Relaxed structures: GaAs/In0.5Al0.5P on In0.5Al0.5P(001)

Each layer is strained to the substrate's lattice, and an alloy is one quasirandom cell.

Bulk GaAs, strained in its (001) plane (GaAs), relaxed in r2SCAN+rVV10:
{"group": "I-4m2", "cell": {"a": 4.012, "c": 5.629}, "sites": [["As", "2d", 0, 0.5, 0.75], ["Ga", "2a", 0, 0, 0]]}

A superlattice of the two layers (12 Al, 24 As, 24 Ga, 12 In and 24 P atoms), relaxed in r2SCAN:
96
Lattice="8.0242 0 0 0 8.0242 0 0 0 33.8595" pbc="T T T"
Ga 4.028 4.028 0.726
Ga 8.009 4.026 0.699
Ga 4.026 8.01 0.701
Ga 8.008 8.009 0.691
As 2 4.031 2.102
As 6.025 4.014 2.135
As 2.003 8.005 2.092
As 6.02 8.023 2.124
Ga 2.003 2.005 3.491
Ga 6.02 2.005 3.529
Ga 2.004 6.02 3.526
Ga 6.02 6.02 3.531
As 0.009 2.005 4.924
As 4.003 2.006 4.921
As 0.001 6.02 4.936
As 4.01 6.019 4.933
Ga 0.003 0.003 6.337
Ga 4.01 0.003 6.337
Ga 0.003 4.01 6.338
Ga 4.01 4.01 6.337
As 2.004 0 7.745
As 6.02 0.002 7.741
As 2.006 4.012 7.749
As 6.019 4.011 7.745
Ga 2.004 2.004 9.153
Ga 6.021 2.004 9.152
Ga 2.004 6.021 9.154
Ga 6.021 6.021 9.154
As 0.001 2.005 10.564
As 4.012 1.997 10.55
As 0.002 6.02 10.569
As 4.01 6.026 10.556
Ga 4.009 4.008 11.939
Ga 0.003 0.004 11.98
Ga 4.01 0.003 11.976
Ga 0.003 4.009 11.975
As 2.008 0.01 13.394
As 6.017 0.003 13.38
As 2.025 4.002 13.365
As 5.999 4.009 13.351
Ga 2.025 2.018 14.812
Ga 6.001 2.018 14.775
Ga 2.025 6.007 14.77
Ga 6.001 6.007 14.765
As 8.023 5.93 16.128
As 4.034 2.002 16.243
As 8.006 2.092 16.167
As 4.015 6.023 16.205
Al 4.028 4.029 17.628
Al 8.005 4.03 17.638
Al 4.03 8.007 17.65
In 8.001 8.006 17.675
P 2.009 4.014 18.889
P 2.122 0.002 19.019
P 6.012 4.108 18.973
P 5.895 7.93 19.103
In 2.049 2.048 20.487
In 5.98 2.044 20.481
In 2.046 5.98 20.486
Al 5.983 5.982 20.452
P 7.909 6.013 21.818
P 0.001 2.004 21.946
P 4.136 5.899 21.94
P 4.017 2.114 22.069
Al 4.047 4.045 23.412
In 7.984 4.048 23.413
In 4.049 7.983 23.411
In 7.983 7.982 23.411
P 2.114 4.128 24.771
P 5.903 4.014 24.888
P 2.005 7.916 24.89
P 6.015 0 25.006
In 2.047 2.045 26.24
Al 5.984 2.041 26.246
Al 2.041 5.983 26.229
Al 5.985 5.985 26.237
P 0 5.894 27.474
P 7.915 2.122 27.593
P 4.015 6.014 27.602
P 4.129 2.009 27.719
In 7.985 7.984 28.925
Al 4.045 4.047 28.973
Al 7.99 4.048 28.956
Al 4.048 7.988 28.97
P 2.001 4.018 30.2
P 6.021 4.135 30.33
P 2.096 8.023 30.279
P 5.924 7.907 30.411
In 2.021 2.029 31.767
In 6.005 2.027 31.77
In 2.02 5.999 31.778
Al 6.004 6.001 31.813
P 4.102 6.002 33.241
P 7.935 6.015 33.21
P 0.001 2.008 33.285
P 4.012 2.021 33.315
